Relaxed structures: Pm-3m ScPt3(110) on C2 BaTi2O5(10-1)

3 cells of ScPt3(110) on 1 of BaTi2O5(10-1), with [001] along [010]; the film is strained by +3.1% and −1.4% in the plane and −0.1% along its normal. The learned potential PET-MAD placed the film on the substrate, for up to three pairs of terminations. DFT then relaxed up to 6 Å on each side of the interface, with the rest of the substrate held and the rest of the film rigid, and the same atoms of each slab alone.

The interface (15 Ba, 75 O, 45 Pt, 15 Sc and 30 Ti atoms), relaxed in r2SCAN+rVV10:
180
Lattice="3.9172 0 0 0 17.3775 0 0 0 50.4" pbc="T T F"
O 0.03 3.427 7.238
O 0.038 12.363 7.202
Ti 1.995 12.001 7.451
O 0.03 0.455 7.732
Ba 0.008 5.756 7.888
O 1.989 10.566 8.284
Ti 0.034 2.125 8.367
O 1.995 13.441 8.643
Ba 1.982 16.753 8.905
O 1.991 2.061 8.975
O 1.995 7.57 9.144
Ti 0.035 13.365 9.166
O 1.985 4.86 9.259
Ba 0.012 9.345 10.093
O 0.053 14.831 10.164
O 0.027 12.117 10.32
O 0.035 2.97 10.393
Ti 2.007 3.447 10.421
Ti 1.905 6.406 10.533
O 0.028 0.16 10.643
O 0.045 6.39 10.602
O 1.984 10.168 11.836
O 2.028 15.816 11.817
Ti 0.055 1.494 11.902
O 1.996 1.895 11.933
O 1.99 4.621 11.853
Ti 3.81 16.001 11.869
O 2 7.479 12.14
Ba 1.963 12.906 12.138
O 0.03 0.107 13.113
Ti 1.99 9.014 13.146
O 0.035 3.047 13.275
Ba 0.01 6.046 13.393
O 0.044 14.735 13.393
O 0.035 9.044 13.51
Ti 1.99 3.078 13.639
O 0.03 11.985 13.672
Ba 1.961 16.57 14.724
O 2.009 4.583 14.761
O 1.981 1.869 14.877
O 1.997 10.159 14.854
Ti 0.046 10.636 14.868
Ti 3.829 13.537 14.914
O 2.018 13.586 14.948
O 1.987 7.394 14.999
O 0.028 11.876 16.239
O 0.059 5.683 16.289
Ti 1.871 5.732 16.324
O 0.022 0.022 16.361
Ti 2.005 8.634 16.37
O 0.038 9.11 16.384
Ba 0.003 2.699 16.514
O 0.051 14.687 16.477
O 1.989 7.284 17.565
Ti 0.032 16.192 17.599
O 1.993 10.225 17.728
O 2.002 4.535 17.845
Ba 1.969 13.223 17.845
O 1.993 16.222 17.963
O 1.989 1.785 18.125
Ti 0.032 10.255 18.092
Ba 0.003 6.37 19.177
O 0.051 11.76 19.214
Ti 2.005 0.435 19.321
O 0.022 9.047 19.329
O 0.038 17.337 19.307
Ti 1.871 3.337 19.367
O 0.059 3.386 19.401
O 0.028 14.571 19.452
O 1.987 1.675 20.692
O 2.018 12.861 20.742
O 1.981 7.199 20.814
Ti 3.829 12.91 20.777
Ti 0.046 15.811 20.823
O 1.997 16.287 20.836
O 2.009 4.486 20.929
Ba 1.961 9.876 20.966
O 0.03 14.461 22.018
Ti 1.99 5.991 22.052
O 0.035 0.025 22.18
Ba 0.01 3.023 22.298
O 0.044 11.712 22.298
O 0.035 6.021 22.416
Ti 1.99 0.055 22.545
O 0.03 8.962 22.578
Ba 1.961 13.547 23.63
O 2.009 1.56 23.667
O 1.997 7.136 23.76
Ti 0.046 7.613 23.773
Ti 3.829 10.514 23.82
O 1.981 16.224 23.782
O 1.997 4.364 23.946
O 2.016 10.608 23.858
O 0.024 8.913 25.065
O 0.066 2.662 25.184
Ti 1.868 2.782 25.167
Ti 2.041 5.642 25.339
O 0.011 14.339 25.326
Ba 0.022 17.035 25.311
O 0.071 6.097 25.424
O 0.022 11.657 25.518
O 2.005 4.233 26.507
Ba 1.953 9.955 26.583
Ti 0.012 13.213 26.618
O 2.01 1.538 26.707
O 2.037 6.967 26.832
O 1.98 16.102 27.012
O 1.967 13.097 27.169
Ti 0.14 6.88 27.332
O 3.902 8.584 27.887
Ti 2.006 0.19 27.989
Ba 3.906 3.184 28.068
O 0.004 14.472 28.181
O 0.056 0.426 28.313
Ti 1.999 14.62 28.47
O 0.343 5.77 28.71
O 1.846 9.776 29.285
O 3.8 11.382 29.379
Ti 3.759 9.546 29.527
O 2.042 16.477 29.581
Sc 0.104 16.969 30.242
Sc 1.79 11.549 30.447
Sc 1.445 5.63 30.567
Pt 1.698 14.171 30.849
Pt 1.626 2.591 30.854
Pt 1.67 8.323 31.018
Pt 3.567 4.084 31.928
Pt 3.592 1.194 32.146
Pt 3.595 6.845 32.148
Pt 3.638 9.89 32.14
Pt 3.662 12.746 32.167
Pt 3.64 15.458 32.298
Pt 1.636 5.414 33.476
Pt 1.681 11.249 33.48
Pt 1.648 17.094 33.489
Sc 1.624 2.604 33.565
Sc 1.645 8.344 33.617
Sc 1.668 14.119 33.693
Pt 3.6 1.117 34.95
Pt 3.602 4.023 34.939
Pt 3.607 6.87 34.964
Pt 3.613 9.806 34.978
Pt 3.623 12.65 34.988
Pt 3.608 15.652 35.001
Pt 1.65 2.56 36.351
Sc 1.65 5.456 36.351
Pt 1.65 8.352 36.351
Sc 1.65 11.248 36.351
Pt 1.65 14.145 36.351
Sc 1.65 17.041 36.351
Pt 3.609 1.112 37.754
Pt 3.609 4.008 37.754
Pt 3.609 6.904 37.754
Pt 3.609 9.8 37.754
Pt 3.609 12.697 37.754
Pt 3.609 15.593 37.754
Sc 1.652 2.562 39.136
Pt 1.651 5.458 39.13
Sc 1.652 8.355 39.136
Pt 1.651 11.251 39.13
Sc 1.652 14.147 39.136
Pt 1.651 17.043 39.13
Pt 3.609 1.12 40.496
Pt 3.61 4.003 40.494
Pt 3.609 6.913 40.496
Pt 3.61 9.795 40.494
Pt 3.609 12.705 40.496
Pt 3.61 15.588 40.494
Pt 1.653 2.565 41.906
Pt 1.653 8.358 41.906
Pt 1.653 14.15 41.906
Sc 1.654 5.464 41.969
Sc 1.654 11.256 41.969
Sc 1.654 17.049 41.969
Pt 3.611 1.07 43.205
Pt 3.612 4.061 43.204
Pt 3.611 6.862 43.205
Pt 3.612 9.853 43.204
Pt 3.611 12.655 43.205
Pt 3.612 15.645 43.204

The slab of C2 BaTi2O5(10-1) alone (15 Ba, 75 O and 30 Ti atoms), relaxed in r2SCAN+rVV10:
120
Lattice="3.9172 0 0 0 17.3775 0 0 0 35.84" pbc="T T F"
O 0.03 3.427 6.704
O 0.038 12.363 6.669
Ti 1.995 12.001 6.918
O 0.03 0.455 7.199
Ba 0.008 5.756 7.354
Ti 0.034 2.125 7.833
O 1.989 10.566 7.75
O 1.995 13.441 8.11
O 1.991 2.061 8.441
Ba 1.982 16.753 8.372
O 1.995 7.57 8.611
Ti 0.035 13.365 8.633
O 1.985 4.86 8.726
Ba 0.012 9.345 9.56
O 0.053 14.831 9.63
O 0.027 12.117 9.786
O 0.035 2.97 9.859
Ti 2.007 3.447 9.888
Ti 1.905 6.406 10
O 0.028 0.16 10.11
O 0.045 6.39 10.068
O 1.99 4.621 11.319
O 1.984 10.168 11.302
O 2.028 15.816 11.283
Ti 3.81 16.001 11.335
Ti 0.055 1.494 11.368
O 1.996 1.895 11.399
O 2 7.479 11.607
Ba 1.963 12.906 11.604
O 0.03 0.107 12.579
Ti 1.99 9.014 12.612
O 0.035 3.047 12.741
Ba 0.01 6.046 12.859
O 0.044 14.735 12.859
O 0.035 9.044 12.977
Ti 1.99 3.078 13.106
O 0.03 11.985 13.139
O 2.009 4.583 14.228
Ba 1.961 16.57 14.191
O 1.981 1.869 14.343
O 1.997 10.159 14.321
Ti 0.046 10.636 14.334
Ti 3.829 13.537 14.38
O 2.018 13.586 14.415
O 1.987 7.394 14.466
O 0.028 11.876 15.705
O 0.022 0.022 15.828
O 0.059 5.683 15.756
Ti 1.871 5.732 15.79
Ti 2.005 8.634 15.837
O 0.038 9.11 15.85
O 0.051 14.687 15.943
Ba 0.003 2.699 15.98
O 1.989 7.284 17.032
Ti 0.032 16.192 17.065
O 1.993 10.225 17.194
O 2.002 4.535 17.312
Ba 1.969 13.223 17.312
O 1.993 16.222 17.43
O 1.989 1.785 17.592
Ti 0.032 10.255 17.558
Ba 0.003 6.37 18.643
O 0.051 11.76 18.681
Ti 2.005 0.435 18.787
Ti 1.871 3.337 18.833
O 0.022 9.047 18.796
O 0.038 17.337 18.774
O 0.059 3.386 18.868
O 0.028 14.571 18.918
O 1.987 1.675 20.158
O 2.018 12.861 20.209
Ti 3.829 12.91 20.243
O 1.981 7.199 20.28
Ti 0.046 15.811 20.289
O 1.997 16.287 20.303
O 2.009 4.486 20.396
Ba 1.961 9.876 20.433
Ti 1.99 5.991 21.518
O 0.03 14.461 21.485
O 0.035 0.025 21.647
Ba 0.01 3.023 21.765
O 0.044 11.712 21.765
O 0.035 6.021 21.882
Ti 1.99 0.055 22.011
O 0.03 8.962 22.045
O 2.009 1.56 23.133
Ba 1.961 13.547 23.096
O 1.997 7.136 23.226
Ti 0.046 7.613 23.24
O 1.981 16.224 23.249
O 2.019 10.544 23.291
Ti 3.829 10.514 23.286
O 1.997 4.357 23.424
O 0.028 8.873 24.56
O 0.078 2.657 24.673
Ti 1.892 2.751 24.659
Ti 2.011 5.678 24.805
O 0.04 6.095 24.838
O 0.047 11.701 24.788
O 0.013 14.358 24.807
Ba 3.904 17.049 24.823
O 1.998 4.256 25.959
Ba 1.965 10.088 26.055
Ti 0.021 13.144 26.067
O 1.997 7.107 26.178
O 2.042 1.579 26.282
O 1.985 13.22 26.432
O 1.916 16.237 26.462
Ti 0.038 7.082 26.73
Ba 0.026 3.325 27.355
O 0.031 11.436 27.534
O 0.039 8.751 27.606
Ti 1.973 14.823 27.65
O 0.026 14.426 27.657
Ti 1.877 0.216 27.753
O 0.037 5.84 27.857
O 0.127 0.679 28.034
Ti 3.895 10.2 28.746
O 2.022 16.135 28.902
O 2.068 10.193 29.186

The strained slab of Pm-3m ScPt3(110) alone (45 Pt and 15 Sc atoms), relaxed in r2SCAN+rVV10:
60
Lattice="3.9172 0 0 0 17.3775 0 0 0 25.6" pbc="T T F"
Sc 1.696 5.45 6.631
Sc 1.696 11.243 6.631
Sc 1.696 17.035 6.631
Pt 1.696 2.552 6.736
Pt 1.696 8.344 6.736
Pt 1.696 14.137 6.736
Pt 3.654 1.066 7.829
Pt 3.654 4.039 7.829
Pt 3.654 6.858 7.829
Pt 3.654 9.831 7.829
Pt 3.654 12.651 7.829
Pt 3.654 15.623 7.829
Sc 1.696 2.552 9.345
Pt 1.695 5.449 9.302
Sc 1.696 8.345 9.345
Pt 1.695 11.241 9.302
Sc 1.696 14.137 9.345
Pt 1.695 17.034 9.302
Pt 3.654 1.095 10.72
Pt 3.654 4.009 10.72
Pt 3.654 6.887 10.72
Pt 3.654 9.802 10.72
Pt 3.654 12.68 10.72
Pt 3.654 15.594 10.72
Pt 1.696 2.551 12.111
Sc 1.696 5.448 12.111
Pt 1.696 8.344 12.111
Sc 1.696 11.24 12.111
Pt 1.696 14.136 12.111
Sc 1.696 17.033 12.111
Pt 3.654 1.103 13.514
Pt 3.654 4 13.514
Pt 3.654 6.896 13.514
Pt 3.654 9.792 13.514
Pt 3.654 12.688 13.514
Pt 3.654 15.585 13.514
Sc 1.698 2.554 14.896
Pt 1.696 5.45 14.891
Sc 1.698 8.347 14.896
Pt 1.696 11.242 14.891
Sc 1.698 14.139 14.896
Pt 1.696 17.035 14.891
Pt 3.654 1.112 16.256
Pt 3.655 3.995 16.255
Pt 3.654 6.905 16.256
Pt 3.655 9.787 16.255
Pt 3.654 12.697 16.256
Pt 3.655 15.58 16.255
Pt 1.699 2.557 17.666
Sc 1.7 5.456 17.73
Pt 1.699 8.35 17.666
Sc 1.7 11.248 17.73
Pt 1.699 14.142 17.666
Sc 1.7 17.041 17.73
Pt 3.656 1.062 18.965
Pt 3.657 4.052 18.964
Pt 3.656 6.854 18.965
Pt 3.657 9.845 18.964
Pt 3.656 12.646 18.965
Pt 3.657 15.637 18.964

The interface (15 Ba, 75 O, 45 Pt, 15 Sc and 30 Ti atoms), relaxed in r2SCAN+rVV10:
180
Lattice="3.9172 0 0 0 17.3775 0 0 0 50.4" pbc="T T F"
O 0.073 0.146 6.856
O 2.093 15.557 7.675
O 1.999 10.411 7.777
Ti 3.818 15.978 8.032
Ti 0.028 1.39 8.102
O 1.991 1.862 8.133
O 1.991 7.493 8.329
Ba 1.997 12.821 8.339
Ti 1.998 9.161 8.941
O 3.871 0.004 9.304
O 0.033 3.143 9.282
O 0.096 14.669 9.412
Ba 0.021 6.356 9.499
O 0.037 9.169 9.57
Ti 1.982 3.021 9.781
O 0.049 11.978 9.795
O 2.007 4.58 10.817
O 1.998 10.141 10.939
Ti 0.074 10.519 10.915
Ba 1.938 16.492 10.947
O 1.97 1.849 11.027
Ti 3.847 13.428 11.107
O 2.047 13.602 11.058
O 1.989 7.333 11.211
O 0.035 11.919 12.333
O 0.065 5.65 12.422
Ti 1.854 5.734 12.409
O 0.014 0.026 12.512
Ti 2.014 8.616 12.495
O 0.042 9.119 12.503
O 0.069 14.714 12.588
Ba 3.914 2.747 12.691
O 1.989 7.284 13.7
Ti 0.032 16.192 13.733
O 1.993 10.225 13.862
O 2.002 4.535 13.98
Ba 1.969 13.223 13.98
O 1.993 16.222 14.097
Ti 0.032 10.255 14.226
O 1.989 1.785 14.26
Ba 0.003 6.37 15.311
O 0.051 11.76 15.348
O 0.038 17.337 15.441
Ti 2.005 0.435 15.455
Ti 1.871 3.337 15.501
O 0.059 3.386 15.536
O 0.022 9.047 15.464
O 0.028 14.571 15.586
O 1.987 1.675 16.826
O 1.981 7.199 16.948
O 2.018 12.861 16.876
Ti 3.829 12.91 16.911
Ti 0.046 15.811 16.957
O 1.997 16.287 16.971
O 2.009 4.486 17.064
Ba 1.961 9.876 17.101
Ti 1.99 5.991 18.186
O 0.03 14.461 18.152
O 0.035 0.025 18.315
Ba 0.01 3.023 18.432
O 0.044 11.712 18.432
O 0.035 6.021 18.55
Ti 1.99 0.055 18.679
O 0.03 8.962 18.713
O 2.009 1.56 19.801
Ba 1.961 13.547 19.764
O 1.997 7.136 19.894
Ti 0.046 7.613 19.908
O 1.981 16.224 19.917
O 1.987 4.371 20.039
Ti 3.829 10.514 19.954
O 2.018 10.563 19.989
O 0.059 2.66 21.329
O 0.028 8.853 21.279
Ti 1.871 2.709 21.364
Ti 2.005 5.611 21.41
O 0.038 6.087 21.424
O 0.022 14.377 21.401
O 0.051 11.664 21.517
Ba 0.003 17.053 21.554
O 1.989 4.261 22.605
Ti 0.032 13.168 22.639
O 1.993 7.202 22.768
O 2.002 1.512 22.885
Ba 1.969 10.2 22.885
O 1.993 13.199 23.003
Ti 0.032 7.232 23.132
O 1.989 16.139 23.165
Ba 0.003 3.306 24.179
O 0.05 8.728 24.214
O 0.026 6.005 24.357
O 0.037 14.291 24.376
Ti 2.002 14.777 24.363
Ti 1.88 0.298 24.459
O 0.071 0.415 24.5
O 0.024 11.52 24.512
O 2.017 9.796 25.73
Ti 3.84 9.938 25.705
O 1.992 16.083 25.667
O 1.978 4.117 25.886
Ba 1.979 6.787 25.908
Ti 0.047 12.825 25.931
O 1.995 13.278 25.969
O 2.002 1.432 26.175
O 0.03 11.376 27.045
Ti 1.985 3.012 27.189
O 0.033 8.624 27.276
Ba 0.023 17.061 27.324
O 0.035 14.193 27.356
O 0.026 5.807 27.614
O 0.031 2.897 27.765
Ti 1.993 14.18 27.899
Ba 1.966 10.286 28.444
Ti 0.026 7.254 28.593
O 1.99 15.805 28.55
O 1.989 4.232 28.846
O 1.988 7.49 28.962
O 1.992 12.85 29.104
Ti 0.031 4.326 29.226
O 0.032 6.098 30.149
Pt 1.997 3.613 31.014
Sc 1.992 6.75 31
Sc 1.999 12.668 31.094
Sc 1.997 0.86 31.232
Pt 1.997 15.448 31.328
Pt 1.999 9.626 31.373
Pt 0.038 2.308 32.445
Pt 0.04 11.14 32.378
Pt 0.039 16.896 32.44
Pt 0.039 5.148 32.482
Pt 0.039 8.13 32.469
Pt 0.04 13.947 32.465
Pt 1.998 6.691 33.831
Pt 1.997 0.885 33.906
Sc 1.997 3.774 33.859
Pt 1.998 12.491 33.89
Sc 1.998 15.374 33.921
Sc 1.998 9.612 33.956
Pt 0.039 2.336 35.306
Pt 0.039 5.249 35.279
Pt 0.039 8.111 35.291
Pt 0.039 11.04 35.288
Pt 0.039 13.919 35.31
Pt 0.039 16.835 35.312
Sc 1.998 0.894 36.681
Pt 1.998 3.791 36.681
Sc 1.998 6.687 36.681
Pt 1.998 9.583 36.681
Sc 1.998 12.479 36.681
Pt 1.998 15.376 36.681
Pt 0.039 2.342 38.084
Pt 0.039 5.239 38.084
Pt 0.039 8.135 38.084
Pt 0.039 11.031 38.084
Pt 0.039 13.927 38.084
Pt 0.039 16.824 38.084
Pt 1.998 0.897 39.46
Sc 1.999 3.793 39.466
Pt 1.998 6.689 39.46
Sc 1.999 9.586 39.466
Pt 1.998 12.482 39.46
Sc 1.999 15.378 39.466
Pt 0.039 2.351 40.826
Pt 0.04 5.234 40.824
Pt 0.039 8.144 40.826
Pt 0.04 11.026 40.824
Pt 0.039 13.936 40.826
Pt 0.04 16.819 40.824
Pt 2.001 3.796 42.235
Pt 2.001 9.589 42.235
Pt 2.001 15.381 42.235
Sc 2.002 0.902 42.299
Sc 2.002 6.695 42.299
Sc 2.002 12.487 42.299
Pt 0.041 2.301 43.535
Pt 0.042 5.291 43.534
Pt 0.041 8.093 43.535
Pt 0.042 11.084 43.534
Pt 0.041 13.886 43.535
Pt 0.042 16.876 43.534

The slab of C2 BaTi2O5(10-1) alone (15 Ba, 75 O and 30 Ti atoms), relaxed in r2SCAN+rVV10:
120
Lattice="3.9172 0 0 0 17.3775 0 0 0 38.4" pbc="T T F"
O 0.073 0.146 7.622
O 2.093 15.557 8.441
O 1.999 10.411 8.543
Ti 3.818 15.978 8.798
Ti 0.028 1.39 8.868
O 1.991 1.862 8.899
O 1.991 7.493 9.095
Ba 1.997 12.821 9.105
Ti 1.998 9.161 9.707
O 0.033 3.143 10.048
O 3.871 0.004 10.069
O 0.096 14.669 10.178
Ba 0.021 6.356 10.265
O 0.037 9.169 10.336
Ti 1.982 3.021 10.547
O 0.049 11.978 10.561
O 2.007 4.58 11.583
O 1.998 10.141 11.705
Ti 0.074 10.519 11.681
Ba 1.938 16.492 11.713
O 1.97 1.849 11.793
O 2.047 13.602 11.824
Ti 3.847 13.428 11.873
O 1.989 7.333 11.977
O 0.035 11.919 13.099
O 0.065 5.65 13.188
Ti 1.854 5.734 13.174
O 0.014 0.026 13.278
Ti 2.014 8.616 13.261
O 0.042 9.119 13.269
O 0.069 14.714 13.354
Ba 3.914 2.747 13.457
O 1.989 7.284 14.466
Ti 0.032 16.192 14.499
O 1.993 10.225 14.628
O 2.002 4.535 14.746
Ba 1.969 13.223 14.746
O 1.993 16.222 14.863
O 1.989 1.785 15.026
Ti 0.032 10.255 14.992
Ba 0.003 6.37 16.077
O 0.051 11.76 16.114
Ti 2.005 0.435 16.221
O 0.022 9.047 16.23
O 0.038 17.337 16.207
Ti 1.871 3.337 16.267
O 0.059 3.386 16.302
O 0.028 14.571 16.352
O 1.987 1.675 17.592
O 2.018 12.861 17.642
O 1.981 7.199 17.714
Ti 3.829 12.91 17.677
Ti 0.046 15.811 17.723
O 1.997 16.287 17.737
O 2.009 4.486 17.83
Ba 1.961 9.876 17.867
O 0.03 14.461 18.918
Ti 1.99 5.991 18.952
O 0.035 0.025 19.081
Ba 0.01 3.023 19.198
O 0.044 11.712 19.198
O 0.035 6.021 19.316
Ti 1.99 0.055 19.445
O 0.03 8.962 19.479
Ba 1.961 13.547 20.53
O 2.009 1.56 20.567
O 1.997 7.136 20.66
Ti 0.046 7.613 20.674
Ti 3.829 10.514 20.72
O 1.981 16.224 20.683
O 1.987 4.371 20.805
O 2.018 10.563 20.754
O 0.028 8.853 22.045
O 0.059 2.66 22.095
Ti 1.871 2.709 22.13
Ti 2.005 5.611 22.176
O 0.038 6.087 22.19
O 0.022 14.377 22.167
O 0.051 11.664 22.283
Ba 0.003 17.053 22.32
O 1.989 4.261 23.371
Ti 0.032 13.168 23.405
O 1.993 7.202 23.534
O 2.002 1.512 23.651
Ba 1.969 10.2 23.651
O 1.993 13.199 23.769
Ti 0.032 7.232 23.898
O 1.989 16.139 23.931
Ba 3.914 3.309 24.95
O 0.065 8.71 25.044
O 0.015 6.022 25.123
O 0.041 14.296 25.132
Ti 2.008 14.8 25.138
Ti 1.862 0.31 25.216
O 0.067 0.396 25.225
O 0.033 11.503 25.304
O 1.99 16.089 26.425
Ti 3.854 9.994 26.518
O 1.967 4.2 26.605
O 2.043 9.828 26.57
Ba 1.94 6.941 26.684
Ti 0.069 12.9 26.723
O 1.998 13.285 26.693
O 2.006 1.464 26.827
O 0.05 11.439 27.842
Ti 1.98 3.031 27.854
O 0.036 14.256 28.056
Ba 0.02 17.087 28.13
O 0.095 8.744 28.214
O 0.03 2.929 28.347
O 3.865 6.038 28.33
Ti 1.996 14.263 28.68
Ba 1.995 10.572 29.29
O 1.988 15.921 29.308
O 1.988 4.178 29.508
Ti 0.024 4.657 29.538
Ti 3.825 7.437 29.609
O 1.995 13.005 29.839
O 2.099 7.853 29.947
O 0.08 5.904 30.782

The interface (15 Ba, 75 O, 45 Pt, 15 Sc and 30 Ti atoms), relaxed in r2SCAN+rVV10:
180
Lattice="3.9172 0 0 0 17.3775 0 0 0 50.4" pbc="T T F"
O 0.098 6.058 6.9
O 0.053 0.104 7.172
Ti 1.947 6.056 7.339
O 2.076 15.549 8.033
O 1.993 10.419 8.197
Ti 3.826 16.033 8.316
Ti 0.029 1.427 8.433
O 1.986 1.82 8.415
O 1.99 4.814 8.545
O 1.995 7.51 8.473
Ba 1.979 12.902 8.737
Ti 1.995 9.185 9.333
O 3.883 0.011 9.611
O 0.028 3.038 9.636
O 0.077 14.66 9.808
O 0.035 9.151 9.889
Ti 1.986 3.111 10.003
Ba 0.007 6.177 10.02
O 0.035 11.989 10.139
O 1.995 10.161 11.242
Ba 1.947 16.588 11.246
O 1.975 1.896 11.26
O 2.011 4.546 11.284
Ti 0.054 10.58 11.303
Ti 3.84 13.51 11.411
O 2.032 13.584 11.411
O 1.985 7.373 11.519
O 0.028 11.876 12.7
O 0.022 0.022 12.822
O 0.059 5.683 12.751
Ti 1.871 5.732 12.785
Ti 2.005 8.634 12.831
O 0.038 9.11 12.845
O 0.051 14.687 12.938
Ba 0.003 2.699 12.975
O 1.989 7.284 14.027
Ti 0.032 16.192 14.06
O 1.993 10.225 14.189
O 2.002 4.535 14.306
Ba 1.969 13.223 14.306
O 1.993 16.222 14.424
O 1.989 1.785 14.586
Ti 0.032 10.255 14.553
Ba 0.003 6.37 15.638
O 0.051 11.76 15.675
Ti 2.005 0.435 15.782
Ti 1.871 3.337 15.828
O 0.022 9.047 15.791
O 0.038 17.337 15.768
O 0.059 3.386 15.862
O 0.028 14.571 15.913
O 1.987 1.675 17.153
O 2.018 12.861 17.203
Ti 3.829 12.91 17.238
O 1.981 7.199 17.275
Ti 0.046 15.811 17.284
O 1.997 16.287 17.298
O 2.009 4.486 17.39
Ba 1.961 9.876 17.428
Ti 1.99 5.991 18.513
O 0.03 14.461 18.479
O 0.035 0.025 18.642
Ba 0.01 3.023 18.759
O 0.044 11.712 18.759
O 0.035 6.021 18.877
Ti 1.99 0.055 19.006
O 0.03 8.962 19.039
O 2.009 1.56 20.128
Ba 1.961 13.547 20.091
O 1.997 7.136 20.221
Ti 0.046 7.613 20.235
O 1.981 16.224 20.243
Ti 3.829 10.514 20.281
O 2.018 10.563 20.315
O 1.987 4.371 20.366
O 0.028 8.853 21.606
O 0.059 2.66 21.656
Ti 1.871 2.709 21.691
Ti 2.005 5.611 21.737
O 0.022 14.377 21.728
O 0.038 6.087 21.75
O 0.051 11.664 21.843
Ba 0.003 17.053 21.88
O 1.989 4.261 22.932
Ti 0.032 13.168 22.966
O 1.993 7.202 23.094
O 2.002 1.512 23.212
Ba 1.969 10.2 23.212
O 1.993 13.199 23.33
Ti 0.032 7.232 23.459
O 1.989 16.139 23.492
Ba 0.005 3.353 24.43
O 0.035 8.817 24.407
Ti 1.868 0.299 24.739
O 0.034 14.331 24.713
Ti 2.001 14.772 24.685
O 0.063 0.385 24.771
O 0.026 6.141 24.824
O 0.033 11.635 24.787
O 1.974 4.131 26.018
Ti 3.867 9.808 26.033
O 2 9.857 25.983
O 1.983 16.065 25.988
Ti 0.038 12.742 26.217
O 1.99 13.293 26.306
O 2.004 1.371 26.405
Ba 1.975 6.788 26.653
Ti 1.982 3.007 27.313
O 0.032 8.614 27.383
O 0.025 11.36 27.39
Ba 0.014 17.02 27.53
O 0.029 2.885 27.832
O 0.028 14.103 27.826
Ti 1.985 14.163 28.225
O 1.988 4.318 28.732
Ba 1.965 10.167 28.727
O 1.982 15.789 28.826
O 0.029 6.288 29.013
Ti 0.028 4.479 29.117
O 1.984 12.941 29.634
Sc 0.023 12.922 30.774
Sc 0.025 6.999 30.918
Sc 0.026 1.256 31.25
Pt 0.024 9.969 31.304
Pt 0.026 15.753 31.264
Pt 0.026 4.083 31.368
Pt 1.983 8.404 32.274
Pt 1.984 5.612 32.441
Pt 1.983 11.441 32.404
Pt 1.984 14.294 32.444
Pt 1.984 17.235 32.401
Pt 1.984 2.678 32.49
Pt 0.025 7.078 33.812
Pt 0.025 12.843 33.773
Pt 0.026 1.243 33.899
Sc 0.025 9.948 33.912
Sc 0.025 15.726 33.907
Sc 0.026 4.199 34.038
Pt 1.984 2.693 35.311
Pt 1.984 5.653 35.3
Pt 1.984 8.506 35.255
Pt 1.984 11.424 35.268
Pt 1.984 14.257 35.283
Pt 1.984 17.178 35.296
Sc 0.025 1.262 36.677
Pt 0.025 4.158 36.677
Sc 0.025 7.054 36.677
Pt 0.025 9.95 36.677
Sc 0.025 12.847 36.677
Pt 0.025 15.743 36.677
Pt 1.984 2.71 38.08
Pt 1.984 5.606 38.08
Pt 1.984 8.502 38.08
Pt 1.984 11.399 38.08
Pt 1.984 14.295 38.08
Pt 1.984 17.191 38.08
Pt 0.026 1.264 39.457
Sc 0.027 4.16 39.462
Pt 0.026 7.056 39.457
Sc 0.027 9.953 39.462
Pt 0.026 12.849 39.457
Sc 0.027 15.745 39.462
Pt 1.984 2.719 40.822
Pt 1.985 5.601 40.821
Pt 1.984 8.511 40.822
Pt 1.985 11.394 40.821
Pt 1.984 14.304 40.822
Pt 1.985 17.186 40.821
Pt 0.028 4.163 42.232
Pt 0.028 9.956 42.232
Pt 0.028 15.748 42.232
Sc 0.029 1.27 42.296
Sc 0.029 7.062 42.296
Sc 0.029 12.855 42.296
Pt 1.986 2.668 43.531
Pt 1.987 5.659 43.53
Pt 1.986 8.46 43.531
Pt 1.987 11.451 43.53
Pt 1.986 14.253 43.531
Pt 1.987 17.244 43.53
